Relaxed surfaces of LiRh2Si2 (P4/mbm)

Miller indices refer to the conventional cell with roughly a = 7.0 Å, c = 2.7 Å. A slab's termination, or an adsorbate's site, needn't be the most stable one. Unless it was free, the lattice is the bulk crystal's, which may come from another functional.

A (211) slab with Li4Si2 beyond the crystal's formula (13 Li, 18 Rh and 20 Si atoms), relaxed in PBEsol:
51
Lattice="7.4851 0 0 -1.9918 8.6268 0 0 0 24.6087" pbc="T T F"
Li 7.256 0.305 7.271
Li -0.467 6.014 7.576
Li 2.367 4.708 7.797
Si 4.192 1.688 7.936
Si -0.091 3.466 8.057
Si 4.443 6.243 8.27
Rh 2.801 7.942 8.277
Rh 1.764 2.006 8.409
Si 0.43 8.346 8.436
Rh 5.087 3.928 8.562
Li 6.409 1.49 9.416
Rh -1.512 7.534 9.757
Si 3.209 3.244 9.906
Si -1.047 5.19 10.089
Li 1.288 6.474 10.094
Rh 3.71 0.87 10.246
Rh 0.79 3.635 10.377
Si 3.555 7.905 10.423
Si 1.316 1.162 10.545
Rh 3.993 5.497 10.585
Li 5.469 3.027 11.295
Rh 7.008 0.44 11.966
Si 2.193 4.792 12.023
Si 5.46 6.672 12.099
Rh 2.712 2.407 12.195
Li 0.257 8.059 12.304
Rh -0.206 5.085 12.414
Si 4.53 0.819 12.51
Si 0.313 2.699 12.586
Rh 2.982 7.051 12.643
Li 4.522 4.465 13.314
Rh 5.998 1.994 14.024
Si 1.19 6.329 14.064
Rh 1.716 3.856 14.232
Si 4.444 8.213 14.186
Rh -1.204 6.621 14.362
Li 1.218 1.018 14.514
Si 3.553 2.301 14.519
Si -0.703 4.247 14.703
Rh 2.026 8.584 14.852
Li 3.581 6.002 15.192
Rh 4.904 3.564 16.047
Rh 0.741 5.486 16.2
Si 0.084 7.773 16.173
Si 5.548 1.248 16.339
Rh 5.198 8.177 16.332
Si 2.597 4.025 16.552
Si 5.799 5.803 16.672
Li 0.138 2.783 16.812
Li 2.973 1.477 17.033
Li 2.735 7.186 17.337

A (211) slab with Li9Si2 beyond the crystal's formula (28 Li, 38 Rh and 40 Si atoms), relaxed in PBEsol:
106
Lattice="7.4851 0 0 3.5014 17.2537 0 0 0 28.7161" pbc="T T F"
Li 10.32 14.737 8.29
Li 2.069 5.186 8.622
Li 6.598 1.401 9.139
Li 4.55 10.142 9.293
Li 3.658 0.621 9.761
Si 3.2 3.242 9.89
Li 6.968 14.817 9.884
Si 6.519 5.18 10.025
Si 8.722 11.725 10.03
Si 4.59 13.691 10.047
Rh 6.067 7.549 10.128
Rh 4.154 16.085 10.122
Si 3.695 7.756 10.228
Si 9.242 16.306 10.237
Rh 0.76 3.552 10.403
Rh 1.963 9.391 10.412
Si 7.034 9.704 10.388
Si 1.262 1.149 10.493
Rh 6.308 12.038 10.478
Rh 4.145 5.433 10.581
Li 8.67 6.751 10.555
Rh 9.688 13.918 10.626
Li 5.484 3.001 11.232
Li 3.513 11.584 11.342
Rh 6.868 0.506 11.947
Si 2.258 4.715 11.893
Si 7.75 13.321 11.944
Rh 4.935 9.195 12.01
Rh 2.734 2.262 12.118
Li 5.831 16.572 12.128
Si 5.436 6.734 12.212
Si 3.442 15.31 12.188
Rh 8.187 10.928 12.326
Si 4.538 0.767 12.388
Rh 5.316 13.734 12.421
Rh 7.253 5.136 12.465
Li 7.652 8.177 12.465
Rh 8.504 15.6 12.526
Si 7.803 2.681 12.55
Rh 3.023 7.009 12.604
Si 2.579 9.421 12.575
Si 5.82 11.313 12.658
Li 4.492 4.487 13.312
Li 9.998 13.094 13.351
Rh 5.953 2.033 14.008
Si 8.699 6.263 14.029
Si 6.696 14.896 14.04
Rh 3.996 10.637 14.141
Li 1.291 0.843 14.179
Rh 1.736 3.852 14.181
Si 4.471 8.21 14.228
Si 9.925 16.822 14.151
Rh 7.232 12.537 14.267
Rh 4.269 15.204 14.449
Si 3.528 2.278 14.488
Rh 6.263 6.636 14.535
Li 6.708 9.645 14.537
Si 9.06 10.919 14.565
Rh 7.504 17.104 14.576
Si 6.785 4.225 14.687
Rh 2.046 8.455 14.708
Si 4.804 12.846 14.676
Li 3.507 6 15.404
Li 8.987 14.648 15.365
Si 5.419 1.067 16.141
Rh 4.976 3.479 16.112
Si 5.68 16.428 16.058
Si 7.681 7.807 16.166
Rh 2.996 12.142 16.19
Li 7.832 2.31 16.252
Rh 8.23 5.352 16.251
Si 3.46 9.72 16.328
Rh 6.184 14.008 16.295
Rh 10.798 16.813 16.39
Si 2.563 3.753 16.504
Si 8.058 12.431 16.528
Rh 5.265 8.226 16.598
Li 5.669 11.169 16.588
Rh 3.064 1.293 16.706
Si 5.741 5.773 16.823
Rh 8.616 9.982 16.769
Si 3.751 14.42 16.772
Li 7.988 16.158 17.374
Li 2.514 7.487 17.484
Rh 3.854 5.055 18.135
Rh 9.297 13.823 18.09
Li 6.814 3.737 18.161
Si 6.737 9.338 18.223
Rh 5.192 15.703 18.238
Si 0.965 0.784 18.328
Rh 6.036 1.097 18.304
Rh 7.239 6.936 18.313
Si 4.303 2.731 18.489
Si 9.743 11.436 18.479
Rh 1.931 2.938 18.588
Rh 7.347 11.656 18.594
Si 1.48 5.307 18.691
Si 6.91 14.051 18.669
Si 10.263 16.016 18.686
Si 4.799 7.246 18.826
Li 4.532 12.924 18.832
Li 4.341 9.866 18.955
Li 3.449 0.346 19.423
Li 8.886 9.087 19.577
Li 5.93 5.301 20.095
Li 8.665 13.005 20.426

A (211) slab with Li5 beyond the crystal's formula (15 Li, 20 Rh and 20 Si atoms), relaxed in PBEsol:
55
Lattice="7.4851 0 0 -1.9918 8.6268 0 0 0 28.7161" pbc="T T F"
Li 0.529 8.491 8.412
Li 2.224 5.013 8.683
Li 6.466 1.518 9.306
Si 3.277 3.02 9.95
Si -0.93 5.157 9.995
Rh -1.42 7.538 10.066
Si 3.686 7.697 10.183
Rh 3.939 0.71 10.374
Rh 0.842 3.527 10.406
Si 1.438 1.13 10.454
Li 1.206 6.633 10.538
Rh 4.151 5.341 10.563
Li 5.505 2.998 11.321
Si 2.263 4.715 11.941
Rh 6.911 0.529 11.975
Si 5.436 6.691 12.164
Rh 2.708 2.333 12.263
Rh -0.24 5.082 12.431
Li 0.201 8.118 12.363
Rh 3.029 6.999 12.539
Si 4.556 0.804 12.556
Si 0.332 2.676 12.567
Li 4.496 4.487 13.35
Si 1.213 6.235 13.987
Rh 5.989 2.065 14.059
Si 4.459 8.202 14.165
Rh 1.704 3.861 14.256
Li 1.253 0.93 14.358
Rh -1.19 6.626 14.461
Si 3.54 2.286 14.551
Si -0.7 4.253 14.729
Rh 2.01 8.423 14.658
Li 3.503 6 15.366
Si 0.182 7.812 16.149
Si 5.434 1.057 16.161
Rh 4.97 3.489 16.178
Rh 0.754 5.406 16.285
Li 0.313 2.37 16.354
Rh 5.291 8.155 16.453
Si 2.563 3.797 16.552
Rh 3.079 1.332 16.741
Si 5.736 5.773 16.775
Li 2.494 7.489 17.395
Li -0.692 3.854 18.178
Rh 3.848 5.147 18.153
Si 1.067 0.731 18.263
Rh 6.052 1.151 18.342
Rh -0.328 6.961 18.31
Si 4.313 2.79 18.533
Rh 1.934 2.95 18.65
Si 1.444 5.331 18.721
Si 4.722 7.467 18.766
Li 3.524 0.343 19.41
Li 5.775 5.474 20.033
Li -0.015 1.997 20.304

A (211) slab with Li7 beyond the crystal's formula (26 Li, 38 Rh and 38 Si atoms), relaxed in PBEsol:
102
Lattice="7.4851 0 0 3.5014 17.2537 0 0 0 26.6624" pbc="T T F"
Li 3.685 11.348 8.071
Li 5.562 2.998 8.223
Li 7.543 13.471 8.532
Li 8.069 7.432 8.676
Li 8.054 10.286 8.921
Si 5.589 6.517 9.009
Si 3.42 15.211 8.994
Li 5.841 16.621 8.991
Si 2.234 4.536 9.055
Rh 5.205 8.912 9.099
Si 2.833 9.066 9.146
Rh 7.123 0.363 9.183
Si 4.753 0.656 9.27
Rh 2.953 2.212 9.437
Si 0.541 2.547 9.371
Si 5.797 11.262 9.417
Rh 5.093 13.577 9.405
Rh 7.293 4.857 9.488
Rh 3.226 6.734 9.605
Rh 8.68 15.632 9.698
Li 4.521 4.409 10.323
Li 9.967 13.134 10.265
Si 6.746 14.761 10.736
Si 1.27 6.163 10.921
Rh 3.9 10.621 10.873
Rh 5.946 2.066 11.032
Si 4.44 8.159 11.132
Rh 7.231 12.364 11.069
Li 6.738 9.475 11.205
Li 1.284 0.909 11.295
Rh 1.686 3.765 11.346
Si 9.047 10.882 11.292
Si 9.917 16.9 11.285
Rh 6.321 6.582 11.405
Rh 4.328 15.356 11.399
Rh 2.004 8.458 11.46
Si 4.825 12.82 11.546
Si 3.584 2.281 11.594
Rh 7.433 17.12 11.635
Si 6.809 4.19 11.689
Li 3.52 5.948 12.312
Li 8.969 14.628 12.269
Rh 2.972 12.122 12.927
Si 7.691 7.767 13
Si 3.44 9.681 13.074
Rh 6.272 14.039 13.09
Si 5.67 16.421 13.12
Rh 4.989 3.497 13.168
Li 5.767 11.077 13.243
Si 5.437 1.057 13.254
Rh 8.25 5.417 13.264
Li 7.725 2.408 13.419
Rh 5.242 8.067 13.399
Si 8.055 12.428 13.408
Rh 8.503 9.987 13.494
Si 3.839 14.317 13.542
Si 2.567 3.804 13.588
Rh 10.721 16.699 13.573
Rh 3.035 1.362 13.736
Si 5.801 5.717 13.663
Li 2.487 7.537 14.35
Li 8.024 16.11 14.393
Si 6.683 9.295 14.973
Rh 9.561 13.618 15.028
Si 1.182 0.664 15.116
Si 2.423 11.203 15.069
Rh 4.003 5.026 15.202
Rh 7.171 6.902 15.258
Rh 4.321 9.72 15.316
Rh 5.181 15.382 15.263
Si 4.445 2.603 15.37
Li 4.723 12.575 15.368
Si 7.076 13.838 15.377
Li 6.754 4.01 15.458
Si 1.567 5.326 15.53
Rh 6.261 1.12 15.594
Rh 7.546 11.418 15.63
Si 4.737 7.321 15.741
Rh 2.107 2.863 15.79
Si 10.247 15.977 15.927
Li 8.971 9.076 16.339
Li 3.525 0.35 16.397
Rh 8.314 15.106 16.965
Rh 2.781 6.75 17.057
Si 7.696 2.222 17.246
Rh 6.199 8.627 17.174
Rh 3.054 11.273 17.226
Si 5.466 10.937 17.292
Rh 4.416 17.161 17.257
Si 8.739 12.828 17.392
Si 3.174 4.419 17.516
Rh 6.369 13.121 17.479
Rh 8.287 4.573 17.564
Si 3.773 8.948 17.607
Li 5.438 3.199 17.741
Si 7.903 6.967 17.653
Li 3.668 14.117 17.671
Si 6.089 15.526 17.669
Li 5.423 6.052 17.986
Li 5.949 0.014 18.131
Li 7.93 10.486 18.44
Li 2.322 2.136 18.591

A (211) slab with Li6 beyond the crystal's formula (26 Li, 40 Rh and 40 Si atoms), relaxed in PBEsol:
106
Lattice="8.8538 0 0 3.3678 14.5864 0 0 0 28.7161" pbc="T T F"
Li 6.524 1.306 8.271
Li 7.717 11.375 8.649
Li 1.669 0.57 9.276
Li 3.387 7.93 9.264
Si 3.996 3.468 10.002
Li 7.626 4.514 9.956
Si 6.878 7.107 10.047
Si 5.59 10.716 10.009
Si 8.547 14.313 10.017
Rh 9.312 6.992 10.08
Rh 10.984 14.268 10.1
Si 8.413 1.938 10.246
Si 10.037 9.246 10.191
Rh 1.546 3.306 10.354
Si 2.413 5.595 10.356
Rh 4.874 5.743 10.445
Rh 3.18 10.578 10.387
Si 4.062 12.863 10.379
Rh 6.54 13.006 10.427
Li 9.625 11.9 10.464
Rh 5.938 2.044 10.605
Rh 7.633 9.372 10.573
Li 3.348 1.259 11.29
Li 5.024 8.554 11.332
Si 5.778 4.061 11.925
Si 7.441 11.341 11.933
Rh 0.653 0.407 11.974
Rh 2.341 7.72 11.963
Si 6.982 0.498 12.185
Li 9.382 5.195 12.156
Si 8.67 7.782 12.153
Rh 3.334 4.146 12.292
Rh 5.007 11.452 12.296
Rh 6.7 6.352 12.427
Li 11.245 12.577 12.406
Rh 8.382 13.642 12.416
Si 1.435 2.66 12.505
Rh 7.811 2.78 12.539
Si 3.116 9.956 12.535
Rh 9.495 10.071 12.549
Si 4.221 6.368 12.604
Si 5.916 13.669 12.615
Li 5.029 1.911 13.344
Li 6.728 9.199 13.332
Si 7.523 4.715 14.025
Si 9.188 12.002 14.023
Rh 2.314 1.021 14.081
Rh 4.009 8.303 14.068
Si 10.352 8.398 14.149
Si 8.663 1.1 14.153
Rh 5.101 4.739 14.252
Li 2.225 5.842 14.261
Rh 6.768 12.026 14.264
Rh 8.387 6.994 14.452
Li 4.076 13.177 14.456
Rh 10.054 14.281 14.464
Si 3.125 3.334 14.563
Rh 9.474 3.412 14.636
Si 4.803 10.622 14.567
Rh 11.146 10.716 14.648
Si 5.967 7.017 14.693
Si 7.632 14.305 14.691
Li 6.759 2.522 15.372
Li 8.427 9.821 15.384
Si 9.239 5.351 16.101
Si 10.934 12.652 16.112
Rh 3.976 1.653 16.177
Si 1.498 1.773 16.211
Rh 5.66 8.949 16.167
Si 3.185 9.063 16.181
Rh 6.773 5.378 16.3
Li 3.91 6.443 16.31
Rh 8.455 12.668 16.29
Rh 8.454 0.288 16.424
Rh 10.148 7.567 16.42
Si 4.805 3.936 16.531
Si 6.485 11.238 16.564
Li 5.773 13.825 16.56
Rh 2.281 4.026 16.742
Si 6.009 0.373 16.791
Si 7.714 7.679 16.784
Rh 3.96 11.3 16.753
Li 8.439 3.174 17.427
Li 10.131 10.465 17.384
Rh 5.849 2.389 18.112
Rh 7.522 9.648 18.143
Rh 8.615 6.013 18.289
Si 2.24 6.156 18.338
Li 5.53 7.119 18.252
Rh 3.121 8.442 18.329
Rh 10.281 13.276 18.271
Rh 1.388 1.127 18.362
Si 3.888 13.425 18.36
Si 3.374 2.495 18.47
Si 5.119 9.774 18.525
Rh 4.171 4.752 18.616
Rh 5.843 12.028 18.637
Si 7.791 0.966 18.714
Si 6.608 4.706 18.699
Si 9.565 8.304 18.707
Si 8.277 11.912 18.669
Li 7.529 14.505 18.76
Li 1.265 3.863 19.44
Li 2.915 11.09 19.453
Li 7.438 7.645 20.067
Li 5.263 3.127 20.445

A (211) slab with Li5Si2 beyond the crystal's formula (24 Li, 38 Rh and 40 Si atoms), relaxed in PBEsol:
102
Lattice="8.8538 0 0 3.3678 14.5864 0 0 0 24.6087" pbc="T T F"
Li 1.712 7.311 7.151
Li 0.31 0.109 7.285
Li 9.321 13.668 7.568
Li 5.855 3.933 7.73
Si 2.347 2.858 7.937
Li 7.494 11.143 7.891
Rh 7.637 6.37 8.032
Si 5.204 6.485 7.993
Si 4.014 10.115 7.971
Si 6.747 13.888 8.076
Si 8.398 8.617 8.158
Si 6.748 1.516 8.296
Rh 8.77 2.743 8.269
Si 9.605 5.012 8.306
Rh 10.389 9.995 8.321
Rh 3.202 5.128 8.389
Si 11.363 12.233 8.409
Rh 4.899 12.407 8.426
Rh 4.339 1.464 8.553
Rh 5.971 8.713 8.558
Li 3.346 7.929 9.245
Li 1.674 0.73 9.415
Rh 11.033 14.339 9.787
Si 4.096 3.452 9.878
Rh 9.532 7.085 9.899
Si 5.785 10.701 9.902
Li 7.683 4.561 10.083
Si 7.007 7.15 10.111
Li 9.408 11.88 10.138
Si 8.634 14.433 10.077
Rh 1.643 3.525 10.234
Rh 3.355 10.788 10.267
Si 8.556 2.043 10.42
Rh 5.023 5.721 10.371
Rh 6.72 12.984 10.386
Si 10.304 9.32 10.457
Rh 7.836 9.461 10.478
Rh 6.109 2.151 10.6
Si 2.557 5.743 10.56
Si 4.197 13.042 10.556
Li 3.39 1.288 11.289
Li 5.046 8.56 11.27
Rh 0.544 0.372 11.971
Si 5.858 4.089 12.007
Rh 2.304 7.675 12.028
Si 7.523 11.364 11.993
Si 6.96 0.466 12.112
Si 8.655 7.773 12.072
Rh 3.422 4.09 12.185
Rh 5.092 11.397 12.217
Li 9.475 5.238 12.279
Li 11.166 12.515 12.329
Rh 6.695 6.356 12.392
Rh 8.365 13.663 12.423
Si 1.459 2.701 12.497
Si 3.132 9.98 12.536
Rh 7.876 2.795 12.638
Si 4.264 6.389 12.615
Rh 9.483 10.078 12.58
Si 5.929 13.664 12.601
Li 5.03 1.878 13.32
Li 6.741 9.193 13.338
Rh 2.311 1.015 14.009
Si 9.23 12.01 14.049
Si 7.59 4.711 14.052
Rh 3.951 8.292 14.131
Si 8.717 1.124 14.189
Rh 5.067 4.769 14.222
Si 10.337 8.433 14.152
Rh 6.764 12.032 14.237
Rh 8.433 6.965 14.341
Rh 10.144 14.228 14.374
Si 3.153 3.32 14.532
Li 2.379 5.873 14.47
Si 4.78 10.603 14.498
Li 4.104 13.192 14.525
Si 6.003 7.052 14.706
Rh 11.109 10.668 14.71
Si 7.691 14.301 14.73
Rh 9.608 3.414 14.822
Li 6.745 2.437 15.194
Li 8.441 9.824 15.364
Rh 4.081 1.702 16.056
Rh 5.816 9.04 16.051
Rh 6.889 5.346 16.183
Si 9.278 5.52 16.2
Rh 8.585 12.625 16.219
Rh 8.504 0.424 16.339
Si 1.672 1.65 16.313
Rh 10.252 7.758 16.288
Si 11.036 12.741 16.303
Si 5.041 3.865 16.533
Si 3.389 9.136 16.451
Si 7.773 7.638 16.637
Si 6.583 11.268 16.616
Rh 4.15 11.383 16.577
Si 6.072 0.309 16.671
Li 4.293 6.61 16.717
Li 5.932 13.82 16.879
Li 2.466 4.085 17.041
Li 8.109 3.057 17.324
Li 10.075 10.442 17.458

A (211) slab with Li4 beyond the crystal's formula (24 Li, 40 Rh and 40 Si atoms), relaxed in PBEsol:
104
Lattice="8.8538 0 0 3.3678 14.5864 0 0 0 28.7161" pbc="T T F"
Li 6.496 1.284 8.258
Li 3.38 7.903 9.238
Li 1.676 0.587 9.264
Li 9.317 11.791 9.9
Si 3.993 3.473 10.014
Li 7.64 4.517 9.978
Si 6.876 7.104 10.049
Si 5.656 10.752 10.025
Rh 9.307 6.975 10.097
Rh 10.969 14.272 10.097
Si 8.537 14.363 10.061
Si 8.407 1.933 10.242
Si 10.067 9.215 10.221
Si 4.068 12.872 10.35
Rh 1.54 3.304 10.357
Si 2.409 5.587 10.355
Rh 3.205 10.589 10.365
Rh 4.868 5.749 10.452
Rh 6.529 13.035 10.459
Rh 5.941 2.064 10.607
Rh 7.644 9.35 10.599
Li 3.34 1.274 11.305
Li 5.024 8.564 11.307
Si 5.771 4.065 11.934
Si 7.449 11.344 11.921
Rh 0.654 0.405 11.966
Rh 2.343 7.706 11.97
Si 6.988 0.497 12.184
Li 9.42 5.212 12.209
Si 8.665 7.782 12.163
Li 11.084 12.494 12.202
Rh 3.322 4.156 12.3
Rh 4.991 11.457 12.306
Rh 6.703 6.339 12.428
Rh 8.392 13.628 12.421
Si 1.432 2.657 12.505
Rh 7.81 2.787 12.543
Si 3.113 9.948 12.51
Rh 9.497 10.081 12.542
Si 4.233 6.374 12.615
Si 5.918 13.667 12.626
Li 5.031 1.909 13.34
Li 6.72 9.202 13.319
Si 7.525 4.716 14.039
Si 9.204 12.002 14.038
Rh 2.306 1.02 14.081
Si 8.66 1.106 14.149
Rh 3.993 8.311 14.08
Si 10.341 8.403 14.143
Rh 5.1 4.73 14.253
Rh 6.781 12.012 14.254
Li 2.316 5.865 14.359
Li 3.986 13.155 14.357
Rh 8.374 7.007 14.462
Rh 10.055 14.29 14.463
Si 3.127 3.327 14.568
Rh 9.482 3.414 14.635
Si 4.814 10.617 14.573
Rh 11.162 10.709 14.636
Si 5.951 7.018 14.678
Si 7.63 14.303 14.677
Li 6.757 2.524 15.376
Li 8.435 9.818 15.397
Si 9.237 5.352 16.09
Si 10.922 12.645 16.101
Rh 3.977 1.646 16.173
Si 1.502 1.776 16.211
Rh 5.658 8.939 16.174
Si 3.188 9.071 16.206
Rh 6.763 5.392 16.295
Rh 8.452 12.68 16.288
Rh 8.466 0.278 16.416
Rh 10.164 7.563 16.41
Si 4.799 3.936 16.532
Li 4.071 6.526 16.515
Li 5.735 13.807 16.507
Si 6.49 11.237 16.554
Rh 3.958 11.314 16.746
Si 6.016 0.368 16.782
Rh 2.279 4.028 16.751
Si 7.706 7.675 16.795
Li 8.448 3.16 17.411
Li 10.131 10.455 17.409
Rh 5.846 2.369 18.109
Rh 7.511 9.67 18.117
Rh 8.626 5.985 18.257
Rh 10.287 13.271 18.264
Rh 1.393 1.129 18.359
Si 2.233 6.148 18.367
Rh 3.096 8.43 18.351
Si 3.892 13.433 18.362
Si 3.38 2.5 18.474
Si 5.088 9.804 18.495
Rh 4.186 4.748 18.62
Rh 5.848 12.045 18.619
Si 7.795 0.96 18.703
Si 6.618 4.657 18.655
Si 9.499 8.267 18.691
Si 8.279 11.916 18.667
Li 7.515 14.503 18.738
Li 5.838 7.229 18.816
Li 1.257 3.846 19.452
Li 2.922 11.116 19.478
Li 5.292 3.149 20.458

A (211) slab with Li8 beyond the crystal's formula (28 Li, 40 Rh and 40 Si atoms), relaxed in PBEsol:
108
Lattice="8.8538 0 0 3.3678 14.5864 0 0 0 28.7161" pbc="T T F"
Li 11.541 12.156 8.393
Li 6.023 4.072 8.635
Li 7.737 11.281 8.658
Li 1.698 0.624 9.296
Li 3.396 7.943 9.291
Si 5.563 10.714 9.948
Si 3.912 3.425 10.006
Si 6.879 7.069 10.013
Si 8.603 14.325 9.997
Rh 9.32 6.999 10.084
Rh 11.032 14.259 10.07
Si 8.361 1.954 10.18
Si 10.028 9.266 10.191
Rh 1.497 3.297 10.395
Li 7.92 4.624 10.444
Si 2.398 5.591 10.381
Rh 4.88 5.717 10.419
Rh 3.166 10.592 10.374
Rh 6.614 12.964 10.406
Li 9.55 11.912 10.523
Si 4.145 12.924 10.458
Rh 5.953 2.04 10.557
Rh 7.626 9.36 10.569
Li 3.362 1.245 11.315
Li 5.04 8.553 11.328
Si 5.768 4.04 11.914
Rh 0.64 0.442 11.979
Rh 2.35 7.724 11.96
Si 7.452 11.326 11.953
Si 6.977 0.493 12.159
Si 8.664 7.786 12.156
Rh 3.341 4.151 12.287
Li 9.541 5.272 12.349
Rh 5.03 11.421 12.27
Rh 6.689 6.366 12.429
Li 11.224 12.565 12.359
Rh 8.369 13.668 12.427
Si 1.445 2.672 12.548
Rh 7.815 2.777 12.532
Si 3.125 9.961 12.548
Rh 9.505 10.062 12.54
Si 4.223 6.369 12.598
Si 5.897 13.66 12.568
Li 5.044 1.911 13.337
Li 6.727 9.194 13.35
Si 7.496 4.706 13.998
Si 9.177 12.007 13.998
Rh 2.342 0.997 14.065
Rh 4.023 8.3 14.065
Si 10.359 8.387 14.149
Si 8.665 1.111 14.162
Rh 5.083 4.744 14.262
Rh 6.748 12.052 14.264
Li 2.305 5.857 14.365
Li 3.996 13.162 14.351
Rh 8.407 6.967 14.452
Rh 10.072 14.276 14.454
Si 3.122 3.322 14.554
Si 4.796 10.633 14.567
Rh 9.445 3.436 14.651
Si 5.978 7.013 14.718
Rh 11.132 10.72 14.651
Si 7.659 14.313 14.718
Li 6.743 2.522 15.379
Li 8.428 9.825 15.366
Si 9.258 5.359 16.148
Si 10.932 12.65 16.118
Rh 3.972 1.656 16.184
Si 1.489 1.761 16.168
Rh 5.65 8.958 16.176
Si 3.177 9.059 16.168
Rh 6.786 5.351 16.289
Rh 8.466 12.654 16.287
Rh 8.447 0.282 16.429
Li 3.931 6.454 16.357
Rh 10.125 7.599 16.446
Li 5.614 13.748 16.368
Si 4.81 3.94 16.557
Si 6.491 11.234 16.56
Rh 2.293 3.991 16.737
Si 6.02 0.393 16.802
Si 7.703 7.694 16.763
Rh 3.951 11.295 16.756
Li 8.425 3.189 17.401
Li 10.115 10.466 17.388
Rh 7.529 9.659 18.148
Rh 5.835 2.393 18.159
Li 5.605 7.108 18.193
Rh 1.436 1.137 18.321
Si 2.157 6.096 18.258
Rh 8.541 6.055 18.31
Rh 3.136 8.428 18.342
Rh 10.275 13.303 18.297
Si 3.903 13.428 18.335
Li 7.235 14.395 18.272
Si 3.426 2.479 18.536
Si 5.127 9.753 18.526
Rh 4.123 4.76 18.646
Rh 5.835 12.02 18.632
Si 7.875 1.009 18.71
Si 6.552 4.695 18.719
Si 8.276 11.95 18.703
Si 9.592 8.305 18.768
Li 1.235 3.809 19.42
Li 2.905 11.077 19.425
Li 5.764 0.361 20.081
Li 7.419 7.738 20.059
Li 3.614 6.863 20.323

A (211) slab with Li8Si6 beyond the crystal's formula (17 Li, 18 Rh and 24 Si atoms), relaxed in PBEsol:
59
Lattice="7.4851 0 0 -1.9918 8.6268 0 0 0 25.2216" pbc="T T F"
Li -1.518 7.883 6.815
Li 3.711 0.796 6.98
Li 0.328 3.569 7.057
Si 2.878 3.266 7.29
Li 1.341 6.172 7.26
Si -1.214 5.4 7.417
Si 3.484 7.699 7.671
Si 1.405 1.389 7.826
Rh 3.908 5.333 7.853
Li 5.418 2.979 8.466
Rh 6.982 0.419 9.164
Si 2.178 4.663 9.29
Si 5.461 6.662 9.289
Li 0.306 7.955 9.346
Si 4.623 0.649 9.561
Rh 2.915 2.247 9.605
Rh -0.171 4.992 9.645
Si 0.387 2.657 9.714
Rh 3.094 6.912 9.964
Li 4.514 4.487 10.551
Rh 5.931 2.045 11.18
Si 1.187 6.254 11.3
Si 4.457 8.253 11.437
Li 1.275 0.93 11.539
Rh 1.68 3.852 11.504
Rh -1.219 6.622 11.643
Rh 1.936 8.547 11.804
Si 3.552 2.349 11.883
Si -0.699 4.214 11.903
Li 3.501 5.993 12.611
Si 5.443 1.01 13.339
Si 0.217 7.772 13.319
Rh 5.067 3.439 13.418
Rh 0.737 5.364 13.579
Li 0.234 2.429 13.683
Rh 5.323 8.134 13.717
Si 2.546 3.733 13.784
Si 5.815 5.732 13.922
Rh 3.064 1.314 14.041
Li 2.489 7.499 14.671
Rh 3.909 5.074 15.257
Si 1.123 0.702 15.507
Rh 6.079 1.113 15.617
Rh -0.311 6.994 15.577
Si 4.372 2.71 15.66
Li -0.788 4.031 15.876
Si 1.541 5.324 15.933
Si 4.825 7.323 15.931
Rh 2.013 2.941 16.058
Li 3.576 0.381 16.756
Si 0.105 1.97 17.395
Rh 3.095 6.653 17.368
Si 3.519 4.287 17.55
Si 0.732 6.586 17.805
Si 6.117 0.093 17.932
Li 5.662 5.814 17.962
Li 5.284 2.563 18.241
Li -0.811 8.417 18.165
Li 1.036 4.103 18.407

A (211) slab with Li3 beyond the crystal's formula (13 Li, 20 Rh and 20 Si atoms), relaxed in PBEsol:
53
Lattice="7.4851 0 0 -1.9918 8.6268 0 0 0 26.6624" pbc="T T F"
Li 1.191 6.447 7.584
Li 5.501 3.008 8.249
Si 2.275 4.53 8.98
Si 5.548 6.615 8.986
Rh 7.062 0.381 9.057
Si 4.695 0.565 9.163
Rh 2.943 2.207 9.366
Si 0.509 2.58 9.355
Rh -0.168 4.97 9.391
Li 0.214 8.157 9.413
Rh 3.15 6.824 9.539
Li 4.52 4.481 10.294
Rh 5.919 2.046 10.934
Si 1.254 6.203 10.901
Si 4.441 8.187 11.125
Li 1.2 0.974 11.317
Rh 1.695 3.812 11.267
Rh -1.211 6.579 11.399
Si 3.569 2.302 11.513
Rh 2.027 8.484 11.51
Si -0.665 4.177 11.571
Li 3.497 5.98 12.312
Rh 4.982 3.543 13.045
Si 0.211 7.748 12.98
Si 5.459 1.07 13.118
Rh 0.726 5.384 13.243
Li 0.257 2.429 13.331
Rh 5.281 8.1 13.42
Si 2.54 3.788 13.544
Rh 3.017 1.314 13.618
Si 5.796 5.736 13.682
Li 2.51 7.505 14.351
Si 1.179 0.681 15.092
Si 4.43 2.556 15.15
Rh 3.98 5 15.152
Li -0.686 3.883 15.346
Rh -0.267 6.906 15.264
Rh 6.303 1.046 15.395
Si 1.566 5.298 15.538
Rh 2.08 2.811 15.728
Si 4.753 7.282 15.761
Li 3.479 0.376 16.368
Rh 2.857 6.661 17.124
Li 5.793 5.327 17.25
Si 0.005 2.278 17.308
Rh 5.056 2.65 17.296
Rh -1.31 8.514 17.271
Si 3.304 4.292 17.499
Rh 0.937 4.477 17.605
Si 5.724 0.328 17.683
Si 0.459 6.869 17.677
Li 2.498 1.849 18.413
Li 4.816 7.037 19.078
